Relaxed point defects in KSbP2Se6 (P21)

Each is one defect in a periodic cell, named by the atoms that it adds and removes. Nearby atoms may have rearranged, and its site needn't be the most stable one. Unless it was free, the lattice is the bulk crystal's, which may come from another functional.

One interstitial Sb atom (K6P12Sb7Se36, charge +2, atomic moments summing to 0.6 μB), relaxed in r2SCAN+rVV10:
61
Lattice="6.8861 7.9629 0.0232 6.655 0 10.0353 7.1172 -7.9629 -9.9889" pbc="T T T"
P 9.05 -3.974 -8.014
Se 6.494 -6.495 -7.643
Se 10.869 -3.367 -6.877
Se 9.886 -7.194 -6.777
P 8.272 -5.673 -6.761
Se 12.723 -0.742 -5.205
Sb 9.085 -2.32 -5.089
Sb 11.525 -6.113 -4.868
Sb 11.602 1.654 -4.755
Se 7.984 -4.755 -4.73
Se 10.913 -3.295 -3.166
Se 4.025 -3.075 -3.171
P 12.457 -1.702 -3.195
P 5.626 -1.567 -3.212
Se 9.873 0.576 -3.02
Se 16.737 0.812 -2.986
Se 14.348 -2.38 -2.381
Se 7.48 -2.309 -2.39
Se 13.211 -6.398 -2.333
Se 6.53 1.697 -2.334
Se 13.112 1.566 -2.221
P 11.69 -0.046 -1.874
P 18.526 0.083 -1.883
P 5.053 0.157 -1.89
Se 9.078 -4.885 -0.17
K 12.463 -4.091 -0.133
Se 15.984 -4.646 0.027
K 8.287 0.122 0.04
Se 9.084 3.479 -0.034
K 5.492 3.943 0.033
K 12.437 4.026 -0.006
Se 11.448 -0.824 0.09
Se 18.314 -0.66 0.091
Se 4.753 -0.571 0.079
K 14.963 -0.144 0.135
K 1.4 0.005 0.056
P 9.01 -4.096 1.791
P 8.843 4.148 1.963
Se 7.745 -2.33 2.173
Se 14.225 -2.422 2.418
Se 6.302 1.592 2.435
Se 7.373 5.721 2.364
Se 13.09 1.739 2.505
Se 11.003 -3.801 2.75
Se 10.649 4.762 3.109
Se 16.455 0.674 3.326
Se 9.712 0.962 3.29
P 15.05 2.359 3.263
P 8.078 2.491 3.263
Sb 9.475 -2.336 4.452
Se 5.36 -0.78 4.715
Se 12.481 -0.665 4.766
Sb 8.811 5.837 4.849
Sb 11.702 1.9 5.049
Se 14.88 3.461 5.206
Se 7.706 3.44 5.261
Sb 7.937 -0.102 5.732
P 12.055 6.33 6.816
Se 10.648 4.706 6.897
Se 9.907 1.145 7.19
Se 14.109 5.864 7.536

One interstitial Sb atom (K6P12Sb7Se36, charge +4, atomic moments summing to 0.7 μB), loosely relaxed in r2SCAN+rVV10:
61
Lattice="6.8861 7.9629 0.0232 6.655 0 10.0353 7.1172 -7.9629 -9.9889" pbc="T T T"
P 9.136 -3.847 -8.145
Sb 12.091 -1.064 -7.811
Se 6.562 -6.194 -7.69
Se 11.079 -3.414 -6.996
P 8.454 -5.561 -6.829
Se 9.958 0.794 -6.543
Se 13.013 -0.374 -5.052
Sb 11.661 -6.337 -4.945
Se 8.169 -4.724 -4.767
Sb 8.969 -2.153 -4.831
Sb 11.785 2.104 -4.489
P 5.61 -1.704 -3.299
Se 11.027 -3.098 -3.237
P 12.545 -1.501 -3.167
Se 4.04 -3.241 -3.133
Se 16.78 0.546 -3.045
Se 9.995 0.838 -2.962
Se 7.555 -2.398 -2.462
Se 6.508 1.493 -2.463
Se 14.369 -2.324 -2.293
Se 13.239 1.767 -2.169
P 4.973 0.019 -1.999
Se 13.117 -6.516 -1.853
P 18.564 -0.103 -1.933
P 11.777 0.138 -1.814
Se 17.791 -1.449 -0.276
Se 16 -4.613 -0.075
K 1.662 -0.013 -0.126
K 5.578 3.54 -0.094
Se 9.147 -4.636 -0.037
K 12.394 -3.851 0.013
Se 4.829 -0.685 0.003
Se 9.008 3.243 0.003
K 8.23 -0.081 0.121
K 14.965 0.124 0.125
K 12.31 3.962 0.141
Se 11.541 -0.596 0.151
P 8.912 -3.966 1.957
P 8.756 3.961 1.969
Se 14.388 -2.278 2.324
Se 7.525 5.918 2.258
Se 7.419 -2.397 2.377
Se 6.195 1.533 2.535
Se 13.14 1.613 2.478
Se 10.5 4.755 3.047
Se 10.719 -3.256 3.055
Se 2.8 0.749 3.168
Se 9.634 0.821 3.246
P 15.021 2.326 3.282
P 8.041 2.331 3.355
Se 12.527 -0.821 4.703
Sb 8.928 -2.228 4.759
Se 5.725 -0.741 4.792
Sb 11.559 1.691 5.143
Sb 8.903 5.66 5.196
Se 7.688 3.281 5.35
Se 14.796 3.295 5.297
Se 10.781 4.589 6.763
P 12.313 6.215 6.798
Se 9.799 0.686 6.962
Se 14.111 5.486 7.711

One interstitial Sb atom (K6P12Sb7Se36, charge -2, atomic moments summing to 0.6 μB), loosely relaxed in r2SCAN+rVV10:
61
Lattice="6.8861 7.9629 0.0232 6.655 0 10.0353 7.1172 -7.9629 -9.9889" pbc="T T T"
P 9.398 -3.649 -8.644
Sb 12.006 -1.14 -7.924
Se 6.523 -6.119 -7.575
P 8.569 -5.472 -6.982
Se 11.345 -3.281 -6.532
Sb 9.226 -2.253 -5.312
Sb 11.738 1.71 -5.132
Se 13.236 -0.487 -5.046
Sb 11.492 -6.307 -4.756
Se 8.335 -4.724 -4.847
Se 3.96 -3.149 -3.165
P 5.612 -1.69 -3.226
Se 10.992 -2.988 -3.09
P 12.591 -1.502 -3.129
Se 9.991 0.726 -3.138
Se 16.718 0.601 -2.95
Se 7.43 -2.469 -2.383
Se 6.508 1.531 -2.419
Se 14.405 -2.326 -2.276
Se 13.089 -6.314 -2.237
Se 13.201 1.871 -2.215
P 4.943 0.071 -2.005
P 11.805 0.247 -1.949
P 18.511 0.102 -1.645
Se 15.688 -4.945 -0.307
K 8.291 -0.139 -0.103
K 12.377 -3.885 0.004
Se 4.698 -0.554 0.026
Se 11.546 -0.523 0.041
K 1.394 -0.08 0.049
Se 9.377 3.072 0.032
K 5.578 3.481 -0.014
Se 17.221 -2.031 0.133
K 12.482 4.119 0.097
Se 9.073 -4.555 0.167
K 14.864 0.216 0.161
P 9.038 3.848 1.983
Se 7.567 5.438 2.131
P 8.728 -3.837 2.157
Se 14.407 -2.376 2.288
Se 7.389 -2.12 2.351
Se 6.375 1.443 2.433
Se 13.113 1.773 2.572
Se 16.856 0.47 3.043
Se 10.59 -3.178 3.212
Se 2.746 0.65 3.215
Se 9.75 0.676 3.23
Se 10.795 4.503 3.205
P 8.181 2.237 3.281
P 14.967 2.501 3.578
Se 12.589 -0.8 4.77
Se 5.598 -0.732 4.924
Sb 8.883 -2.047 4.988
Sb 11.558 1.695 5.008
Sb 9.053 5.589 5.01
Se 7.827 3.206 5.274
Se 14.356 3.725 5.393
Se 10.757 4.682 6.872
Se 9.771 0.74 6.993
P 12.172 6.408 7.024
Se 13.984 5.657 7.934

One interstitial P atom (K6P13Sb6Se36, charge +1), loosely relaxed in r2SCAN+rVV10:
61
Lattice="6.8861 7.9629 0.0232 6.655 0 10.0353 7.1172 -7.9629 -9.9889" pbc="T T T"
P 9.329 -3.979 -8.012
Se 6.519 -6.156 -7.517
Se 11.412 -3.785 -7.072
Se 9.84 -7.187 -6.666
P 8.416 -5.505 -6.645
P 10.904 -1.559 -6.588
Se 12.739 -0.809 -5.317
Sb 11.734 1.942 -5.019
Sb 11.692 -6.31 -4.733
Se 8.119 -4.495 -4.695
Sb 9.027 -1.842 -4.746
Se 3.975 -3.286 -3.204
Se 10.888 -3.152 -3.185
P 5.541 -1.722 -3.156
P 12.508 -1.685 -3.164
Se 9.986 0.744 -3.145
Se 16.816 0.634 -2.966
Se 13.297 1.616 -2.486
Se 14.376 -2.383 -2.367
Se 6.349 1.486 -2.274
Se 13.181 -6.362 -2.17
Se 7.333 -2.474 -2.199
P 11.8 0.106 -2.012
P 4.808 -0.016 -1.882
P 18.625 -0.003 -1.82
K 5.624 3.859 -0.108
Se 16.018 -4.72 0.036
Se 9.154 -4.521 -0.009
Se 11.579 -0.527 0.011
K 8.281 -0.068 -0.016
K 15.103 0.141 -0.017
Se 9.158 3.223 -0.026
K 12.395 3.852 0.028
K 12.495 -3.853 0.088
Se 4.518 -0.74 0.093
K 1.262 -0.029 0.12
Se 18.356 -0.747 0.151
P 8.819 -3.804 1.964
P 8.922 3.911 1.964
Se 7.377 -2.222 2.31
Se 7.496 5.523 2.32
Se 14.838 -2.144 2.384
Se 6.332 1.436 2.384
Se 13.156 1.602 2.453
Se 10.64 -3.227 3.136
Se 16.576 0.99 3.142
Se 10.75 4.518 3.103
Se 9.734 0.696 3.258
P 8.146 2.229 3.25
P 14.927 2.499 3.286
Se 5.626 -0.767 4.811
Se 12.493 -0.81 4.843
Sb 8.879 -2.17 4.935
Sb 9.018 5.576 4.864
Sb 11.472 1.662 5.234
Se 7.832 3.2 5.255
Se 14.582 3.409 5.295
Se 10.734 4.676 6.877
P 12.261 6.278 6.87
Se 9.682 0.695 7.019
Se 14.143 5.605 7.701

One interstitial P atom (K6P13Sb6Se36, charge +3), loosely relaxed in r2SCAN+rVV10:
61
Lattice="6.8861 7.9629 0.0232 6.655 0 10.0353 7.1172 -7.9629 -9.9889" pbc="T T T"
P 9.05 -3.925 -8.09
Se 6.49 -6.275 -7.419
Se 10.761 -2.574 -7.157
Se 9.913 -7.174 -6.752
P 8.401 -5.581 -6.697
P 12.817 -3.175 -6.171
Se 12.952 -1.026 -5.258
Sb 9.001 -2.087 -4.78
Sb 11.327 2.277 -4.811
Sb 11.684 -6.309 -4.731
Se 8.152 -4.615 -4.692
Se 10.937 -3.268 -3.201
P 12.56 -1.774 -3.151
P 5.619 -1.679 -3.227
Se 4.024 -3.208 -3.116
Se 9.951 0.674 -3.068
Se 16.829 0.529 -2.988
Se 13.298 1.525 -2.732
Se 7.533 -2.362 -2.366
Se 6.429 1.512 -2.326
Se 13.189 -6.344 -2.199
Se 14.388 -2.478 -2.221
P 11.827 0.035 -2.067
P 4.915 -0.014 -1.886
P 18.662 -0.001 -1.818
K 12.457 3.739 -0.09
K 5.486 3.776 -0.135
Se 15.996 -4.697 0.004
Se 9.099 -4.553 -0.033
Se 11.651 -0.54 -0.025
K 15.103 0.057 0.041
K 12.39 -3.998 0.082
Se 4.693 -0.781 0.076
Se 18.381 -0.766 0.132
K 1.322 0.002 0.124
Se 9.125 3.299 0.068
K 8.284 -0.062 0.151
P 8.856 -3.933 1.977
P 8.889 3.885 2.082
Se 7.159 5.429 2.154
Se 14.324 -2.307 2.313
Se 7.347 -2.4 2.428
Se 13.157 1.596 2.488
Se 6.242 1.661 2.555
Se 10.675 -3.228 3.093
Se 10.62 4.776 3.091
Se 16.675 0.831 3.179
P 15.048 2.287 3.231
Se 9.715 0.687 3.269
P 8.163 2.229 3.385
Sb 8.833 -2.19 4.826
Se 12.563 -0.777 4.788
Se 5.69 -0.731 4.81
Sb 9.079 5.651 5.24
Sb 11.533 1.673 5.28
Se 14.97 3.194 5.307
Se 8 3.174 5.417
Se 10.879 4.662 6.876
P 12.377 6.326 6.873
Se 9.765 0.681 7.051
Se 14.22 5.601 7.704

One interstitial P atom (K6P13Sb6Se36, charge +5), loosely relaxed in r2SCAN+rVV10:
61
Lattice="6.8861 7.9629 0.0232 6.655 0 10.0353 7.1172 -7.9629 -9.9889" pbc="T T T"
P 9.107 -3.899 -8.195
Se 6.488 -6.323 -7.832
Se 10.874 -3.159 -6.963
P 8.251 -5.552 -6.947
Se 10.007 -6.943 -6.831
Sb 8.861 -1.574 -5.605
Se 12.81 -0.591 -5.377
Se 8.059 -4.547 -4.914
Sb 10.694 -5.168 -4.828
Sb 11.768 1.881 -4.664
P 12.622 -1.621 -3.424
Se 4.078 -3.369 -3.15
Se 10.879 -3.019 -3.111
P 5.733 -1.892 -3.091
Se 10.026 0.719 -3.049
Se 16.806 0.844 -2.97
Se 14.583 -2.377 -2.784
Se 13.285 1.626 -2.364
Se 13.333 -6.371 -2.322
Se 6.427 1.436 -2.284
Se 7.55 -2.635 -2.231
P 11.867 -0.004 -1.994
P 18.621 0.064 -1.95
P 4.966 -0.168 -1.845
Se 16.025 -4.585 -0.129
K 12.373 -3.987 -0.15
Se 9.115 -4.689 0.005
Se 11.67 -0.745 -0.028
K 15.128 0.046 -0.047
K 5.568 3.917 -0.027
Se 18.418 -0.545 0.059
K 8.323 -0.213 0.075
Se 9.016 3.421 0.113
K 12.345 3.806 0.131
Se 4.762 -0.778 0.172
K 1.439 -0.264 0.159
P 8.881 -4.021 2.005
Se 14.3 -2.228 2.149
P 8.911 3.957 2.162
Se 7.394 -2.471 2.409
Se 13.135 1.465 2.514
Se 6.263 1.55 2.593
Se 7.359 5.403 2.818
Se 9.858 0.545 3.046
Se 10.718 -3.381 3.085
Se 16.628 0.721 3.24
P 8.34 2.05 3.165
P 14.973 2.247 3.304
Se 10.682 4.542 3.349
Se 5.776 -0.648 4.776
Sb 8.98 -2.352 4.863
Se 12.611 -0.95 4.869
Sb 9.048 6.198 4.863
P 6.065 1.561 5.269
Se 14.767 3.169 5.334
Sb 11.702 1.569 5.353
Se 8.04 2.604 5.354
Se 10.733 4.839 6.822
P 12.341 6.301 6.872
Se 9.846 0.476 7.011
Se 14.175 5.595 7.709

One interstitial P atom (K6P13Sb6Se36, charge -1), loosely relaxed in r2SCAN+rVV10:
61
Lattice="6.8861 7.9629 0.0232 6.655 0 10.0353 7.1172 -7.9629 -9.9889" pbc="T T T"
P 9.046 -3.644 -8.078
Se 6.651 -6.222 -7.543
Se 10.891 -2.982 -6.967
P 10.403 -6.304 -6.864
P 8.438 -5.311 -6.712
Sb 9.163 -1.938 -5.189
Se 12.948 -0.553 -5.208
Sb 11.806 1.863 -4.879
Se 7.999 -4.308 -4.751
Sb 11.841 -6.065 -4.626
Se 10.911 -3.003 -3.259
Se 4.048 -3.235 -3.16
P 5.608 -1.67 -3.161
P 12.553 -1.526 -3.216
Se 16.887 0.693 -3.068
Se 10.008 0.854 -3.081
Se 7.426 -2.39 -2.254
Se 14.314 -2.352 -2.298
Se 6.361 1.565 -2.297
Se 13.268 1.77 -2.254
Se 13.219 -6.356 -1.853
P 4.848 0.037 -1.928
P 11.804 0.182 -1.947
P 18.637 0.022 -1.785
Se 9.155 -4.524 0.02
Se 15.917 -4.461 0.006
Se 11.507 -0.537 0.035
K 8.225 -0.111 -0.001
K 15.094 0.142 -0.036
Se 9.17 3.129 0.004
K 5.455 3.736 0.008
K 12.396 -3.83 0.078
Se 18.218 -0.864 0.113
Se 4.472 -0.588 0.079
K 12.371 4.035 0.101
K 1.154 -0.194 0.199
P 8.867 -3.836 2.013
P 8.856 3.746 2.013
Se 14.273 -2.039 2.28
Se 7.373 -2.298 2.383
Se 6.372 1.323 2.391
Se 13.228 1.612 2.442
Se 7.288 5.217 2.374
Se 2.934 -0.466 2.855
Se 10.685 -3.202 3.138
Se 9.804 0.56 3.224
Se 16.69 0.923 3.207
Se 10.681 4.346 3.155
P 8.173 2.064 3.313
P 15.047 2.406 3.3
Se 12.573 -0.777 4.849
Sb 8.963 5.676 4.785
Se 5.847 -0.531 4.916
Sb 8.92 -2.205 4.979
Sb 11.44 1.666 5.168
Se 7.955 2.957 5.312
Se 14.692 3.316 5.313
Se 10.815 4.79 6.747
P 12.35 6.364 6.874
Se 9.697 0.716 6.987
Se 14.158 5.548 7.762

One interstitial P atom (K6P13Sb6Se36, charge -3), loosely relaxed in r2SCAN+rVV10:
61
Lattice="6.8861 7.9629 0.0232 6.655 0 10.0353 7.1172 -7.9629 -9.9889" pbc="T T T"
Se 6.483 -6.404 -8.255
P 9.027 -3.917 -8.201
P 7.975 -5.513 -7.014
Se 10.898 -3.516 -7.013
Se 9.6 -7.016 -6.645
Se 13.115 -0.248 -5.51
Se 7.171 -4.496 -5.259
Sb 9.782 -2.2 -4.939
Sb 11.351 -5.929 -4.776
P 12.323 -2.124 -4.626
Sb 11.756 1.873 -4.645
Se 10.024 -4.232 -3.327
Se 4.005 -3.102 -3.201
P 5.621 -1.609 -3.172
Se 16.84 0.41 -3.101
Se 10 0.344 -2.945
P 12.503 -2.031 -2.49
Se 14.711 -2.259 -2.252
Se 13.15 -6.376 -2.158
Se 7.358 -2.444 -2.248
Se 6.387 1.633 -2.223
Se 13.186 1.694 -2.225
P 18.682 -0.082 -1.916
P 4.889 0.09 -1.905
P 11.867 -0.03 -1.78
K 1.393 -0.139 -0.059
Se 16.198 -4.827 -0.031
Se 9.156 -4.531 -0.008
K 12.333 -3.878 0.014
Se 18.317 -0.893 0.029
K 8.279 -0.06 0.009
K 15.236 0.208 0.018
Se 9.172 3.29 0.037
K 5.623 3.913 0.042
Se 4.606 -0.653 0.079
K 12.376 3.973 0.088
Se 11.567 -0.404 0.312
Se 14.379 -2.22 1.924
P 8.911 -3.889 2.01
P 8.923 4.048 2.025
Se 7.407 -2.341 2.323
Se 6.375 1.529 2.339
Se 7.405 5.57 2.32
Se 13.222 1.623 2.43
Se 10.689 -3.22 3.142
Se 10.734 4.668 3.105
Se 16.669 0.861 3.225
Se 9.706 0.748 3.279
P 8.139 2.331 3.259
P 15.079 2.343 3.29
Se 5.774 -0.769 4.779
Se 12.677 -0.693 4.844
Sb 8.795 -2.19 4.883
Sb 11.506 1.703 5.126
Sb 8.903 5.69 5.151
Se 7.878 3.189 5.311
Se 14.747 3.296 5.306
P 12.368 6.272 6.734
Se 10.805 4.679 6.839
Se 9.745 0.766 6.999
Se 14.176 5.511 7.682

One interstitial P atom (K6P13Sb6Se36, charge +2, atomic moments summing to 0.6 μB), loosely relaxed in r2SCAN+rVV10:
61
Lattice="6.8861 7.9629 0.0232 6.655 0 10.0353 7.1172 -7.9629 -9.9889" pbc="T T T"
P 9.288 -3.967 -8.037
Se 6.513 -6.146 -7.54
Se 11.369 -3.723 -7.003
P 8.409 -5.497 -6.658
Se 9.832 -7.169 -6.64
P 10.739 -1.582 -6.538
Se 12.704 -0.808 -5.374
Sb 11.734 1.957 -5.097
Sb 11.718 -6.328 -4.685
Se 8.061 -4.491 -4.7
Sb 8.945 -1.864 -4.512
Se 4.018 -3.281 -3.206
Se 10.898 -3.171 -3.156
P 5.535 -1.686 -3.203
P 12.505 -1.672 -3.208
Se 9.956 0.726 -3.18
Se 16.82 0.621 -2.945
Se 13.285 1.61 -2.537
Se 14.366 -2.368 -2.413
Se 6.38 1.501 -2.295
Se 7.39 -2.415 -2.239
Se 13.176 -6.378 -2.131
P 11.787 0.11 -2.051
P 4.844 0.006 -1.896
P 18.621 -0.026 -1.789
K 15.096 0.148 -0.051
K 5.643 3.833 -0.078
Se 16.04 -4.736 0.031
Se 9.129 -4.484 -0.012
Se 11.571 -0.513 -0.028
K 8.268 -0.03 0.03
Se 9.167 3.222 -0.024
K 12.408 3.83 0.004
K 12.484 -3.819 0.078
Se 4.594 -0.764 0.068
K 1.315 -0.079 0.122
Se 18.352 -0.814 0.169
P 8.819 -3.783 1.973
P 8.931 3.894 1.972
Se 7.372 -2.211 2.344
Se 14.836 -2.122 2.342
Se 7.501 5.503 2.34
Se 6.318 1.445 2.424
Se 13.161 1.598 2.458
Se 10.646 -3.216 3.142
Se 16.603 1.022 3.072
Se 10.761 4.502 3.108
Se 9.738 0.675 3.263
P 8.151 2.217 3.267
P 14.937 2.5 3.276
Se 5.617 -0.778 4.831
Se 12.569 -0.793 4.814
Sb 8.85 -2.164 4.936
Sb 9.027 5.562 4.857
Sb 11.479 1.69 5.212
Se 7.849 3.183 5.273
Se 14.617 3.379 5.301
Se 10.732 4.659 6.891
P 12.26 6.257 6.889
Se 9.709 0.689 7.009
Se 14.153 5.586 7.7

One interstitial P atom (K6P13Sb6Se36, charge +4, atomic moments summing to 0.7 μB), loosely relaxed in r2SCAN+rVV10:
61
Lattice="6.8861 7.9629 0.0232 6.655 0 10.0353 7.1172 -7.9629 -9.9889" pbc="T T T"
P 9.092 -3.884 -8.216
Se 6.464 -6.301 -7.855
P 8.234 -5.537 -6.967
Se 10.858 -3.111 -7.026
Se 9.964 -6.947 -6.86
Sb 8.9 -1.61 -5.629
Se 12.813 -0.571 -5.374
Se 8.029 -4.524 -4.945
Sb 10.697 -5.185 -4.824
Sb 11.78 1.909 -4.68
P 12.601 -1.594 -3.415
Se 4.067 -3.352 -3.167
Se 10.853 -2.947 -3.109
P 5.726 -1.883 -3.092
Se 10.037 0.766 -3.046
Se 16.818 0.796 -2.96
Se 14.556 -2.357 -2.769
Se 13.303 1.665 -2.379
Se 13.378 -6.442 -2.254
Se 6.422 1.441 -2.269
Se 7.532 -2.638 -2.227
P 11.88 0.038 -2.001
P 18.625 0.016 -1.924
P 4.959 -0.164 -1.841
K 12.39 -3.952 -0.186
Se 16.014 -4.58 -0.148
K 15.133 0.032 -0.056
Se 9.165 -4.727 -0.001
Se 11.681 -0.69 -0.028
K 5.554 3.871 -0.005
Se 18.391 -0.613 0.078
K 8.322 -0.179 0.069
Se 9.012 3.412 0.132
K 12.342 3.812 0.115
Se 4.728 -0.791 0.167
K 1.412 -0.278 0.186
P 8.906 -4.03 1.983
Se 14.276 -2.222 2.141
P 8.906 3.944 2.181
Se 7.439 -2.459 2.362
Se 13.143 1.479 2.507
Se 6.307 1.492 2.559
Se 7.348 5.383 2.842
Se 10.733 -3.379 3.087
Se 9.884 0.552 3.083
Se 16.634 0.733 3.231
P 8.325 2.033 3.186
P 14.983 2.257 3.299
Se 10.692 4.581 3.306
Sb 8.984 -2.331 4.826
Se 5.825 -0.71 4.807
Se 12.615 -0.93 4.878
Sb 9.055 6.21 4.87
Sb 11.683 1.572 5.349
Se 14.758 3.2 5.318
P 6.067 1.512 5.36
Se 8.042 2.587 5.378
Se 10.712 4.825 6.823
P 12.352 6.258 6.892
Se 9.841 0.498 7.026
Se 14.162 5.534 7.756

One interstitial P atom (K6P13Sb6Se36, charge -2, atomic moments summing to 0.7 μB), loosely relaxed in r2SCAN+rVV10:
61
Lattice="6.8861 7.9629 0.0232 6.655 0 10.0353 7.1172 -7.9629 -9.9889" pbc="T T T"
P 9.046 -3.914 -8.205
Se 6.463 -6.259 -8.107
Se 10.93 -3.475 -7.077
P 8.136 -5.543 -6.975
Se 9.735 -7.08 -6.746
Se 13.188 -0.233 -5.548
Sb 9.801 -2.133 -5.051
Se 7.526 -4.658 -5.048
Sb 11.477 -6.054 -4.788
P 12.348 -2.107 -4.724
Sb 11.799 1.845 -4.678
Se 10.124 -4.087 -3.333
Se 4 -3.131 -3.164
P 5.615 -1.628 -3.152
Se 16.76 0.472 -3.118
Se 10.018 0.411 -3.038
P 12.467 -2.049 -2.604
Se 13.048 -6.306 -2.201
Se 7.364 -2.464 -2.249
Se 14.636 -2.291 -2.242
Se 6.372 1.61 -2.227
Se 13.175 1.627 -2.215
P 18.585 -0.032 -1.919
P 4.869 0.073 -1.892
P 11.823 -0.071 -1.803
Se 16.161 -4.789 -0.067
Se 9.161 -4.561 0.031
K 12.337 -3.832 0.009
Se 18.3 -0.819 0.04
K 1.32 -0.06 -0.031
K 8.223 -0.071 0.025
Se 9.178 3.271 0.022
K 5.608 3.93 0
Se 4.567 -0.67 0.085
K 15.159 0.153 0.082
K 12.397 3.953 0.093
Se 11.5 -0.47 0.275
P 8.901 -3.894 2.038
Se 14.336 -2.272 2.025
P 8.915 4.023 2.004
Se 7.412 5.56 2.308
Se 7.399 -2.351 2.353
Se 6.35 1.543 2.352
Se 13.219 1.615 2.473
Se 10.718 4.649 3.118
Se 10.695 -3.213 3.162
Se 16.682 0.865 3.241
Se 9.708 0.73 3.265
P 8.144 2.309 3.251
P 15.076 2.343 3.325
Se 5.692 -0.692 4.77
Sb 8.859 -2.213 4.935
Se 12.654 -0.715 4.862
Sb 11.495 1.683 5.143
Sb 8.903 5.661 5.062
Se 7.886 3.179 5.302
Se 14.753 3.285 5.339
P 12.304 6.321 6.745
Se 10.783 4.703 6.83
Se 9.732 0.746 7
Se 14.138 5.598 7.665

One interstitial Se atom (K6P12Sb6Se37, charge +2), loosely relaxed in r2SCAN+rVV10:
61
Lattice="6.8861 7.9629 0.0232 6.655 0 10.0353 7.1172 -7.9629 -9.9889" pbc="T T T"
P 8.943 -3.562 -8.189
Se 6.698 -6.303 -7.629
Se 10.683 -2.634 -7.055
Se 10.29 -6.575 -6.978
P 8.447 -5.296 -6.857
Se 12.938 -0.613 -5.306
Sb 11.769 1.802 -4.929
Se 8.045 -4.537 -4.802
Sb 8.942 -2.015 -4.812
Sb 11.77 -6.151 -4.392
Se 10.936 -3.095 -3.278
P 12.557 -1.57 -3.328
P 5.581 -1.749 -3.183
Se 4.034 -3.291 -3.148
Se 10.03 0.743 -3.123
Se 16.758 0.567 -2.976
Se 7.492 -2.473 -2.372
Se 14.333 -2.46 -2.419
Se 13.301 1.69 -2.366
Se 6.531 1.422 -2.333
Se 13.104 -6.411 -2.012
P 11.858 0.111 -2.004
P 4.948 -0.027 -1.891
P 18.551 -0.111 -1.792
K 5.536 3.803 -0.4
Se 15.941 -4.413 -0.067
K 8.436 -0.252 -0.06
Se 9.095 -4.572 0.004
K 12.338 -3.92 0.038
Se 11.648 -0.605 -0.021
K 15.07 0.102 0.028
Se 9.147 3.204 -0.033
Se 18.286 -0.895 0.145
Se 4.707 -0.74 0.101
K 12.43 3.857 0.065
K 1.396 -0.155 0.162
P 8.862 -3.904 2.006
P 8.863 3.834 1.963
Se 14.072 -2.118 2.238
Se 6.608 1.177 2.28
Se 7.391 -2.337 2.404
Se 7.095 5.151 2.386
Se 13.177 1.608 2.532
Se 5.108 3.332 2.72
Se 10.559 4.775 2.998
Se 10.697 -3.272 3.105
Se 9.94 0.621 3.218
Se 16.635 0.819 3.2
P 8.343 2.086 3.277
P 15.05 2.352 3.312
Se 12.56 -0.839 4.832
Se 5.675 -0.585 4.821
Sb 8.941 -2.246 4.888
Sb 8.857 5.511 5.071
Sb 11.652 1.658 5.248
Se 7.955 2.98 5.302
Se 14.763 3.288 5.328
Se 10.82 4.657 6.725
P 12.306 6.324 6.796
Se 9.818 0.717 7.061
Se 14.152 5.62 7.655

One interstitial Se atom (K6P12Sb6Se37, charge +4), loosely relaxed in r2SCAN+rVV10:
61
Lattice="6.8861 7.9629 0.0232 6.655 0 10.0353 7.1172 -7.9629 -9.9889" pbc="T T T"
P 9.021 -3.98 -8.179
Se 6.515 -6.324 -7.443
Se 10.583 -2.5 -7.189
Se 9.924 -7.172 -6.767
P 8.405 -5.591 -6.723
Se 12.747 -2.997 -6.162
Se 13.045 -0.582 -4.955
Sb 11.103 2.29 -4.883
Sb 11.717 -6.349 -4.765
Se 8.143 -4.599 -4.731
Sb 8.963 -2.06 -4.672
Se 10.983 -3.289 -3.328
P 5.615 -1.697 -3.213
Se 4.025 -3.212 -3.085
P 12.574 -1.771 -3.07
Se 16.847 0.505 -3.016
Se 9.878 0.646 -2.999
Se 13.354 1.268 -2.97
Se 7.518 -2.418 -2.332
Se 6.414 1.519 -2.29
Se 13.193 -6.356 -2.215
Se 14.348 -2.561 -2.135
P 11.758 -0.011 -2.015
P 4.922 -0.03 -1.869
P 18.675 -0.019 -1.83
Se 16.054 -4.773 -0.056
Se 9.064 -4.519 -0.065
K 12.405 3.757 -0.062
K 1.362 -0.021 0.033
K 15.15 0.061 -0.041
K 5.58 3.835 -0.044
K 12.35 -4.08 0.118
Se 4.702 -0.793 0.091
Se 18.393 -0.787 0.125
Se 11.66 -0.329 0.06
K 8.262 -0.065 0.135
Se 9.131 3.282 0.085
P 8.853 -3.928 1.956
P 8.929 3.869 2.097
Se 14.374 -2.282 2.181
Se 7.353 5.574 2.282
Se 7.364 -2.387 2.451
Se 6.267 1.626 2.522
Se 13.11 1.62 2.465
Se 10.679 -3.28 3.11
Se 10.672 4.741 3.122
Se 16.611 0.813 3.151
P 14.999 2.292 3.18
Se 9.703 0.68 3.306
P 8.149 2.229 3.393
Sb 8.846 -2.139 4.831
Se 5.681 -0.779 4.795
Se 12.578 -0.795 4.805
Sb 9.118 5.625 5.216
Sb 11.548 1.668 5.313
Se 15.02 3.167 5.284
Se 7.954 3.184 5.414
Se 10.881 4.628 6.9
P 12.381 6.292 6.872
Se 9.773 0.655 7.043
Se 14.25 5.583 7.661
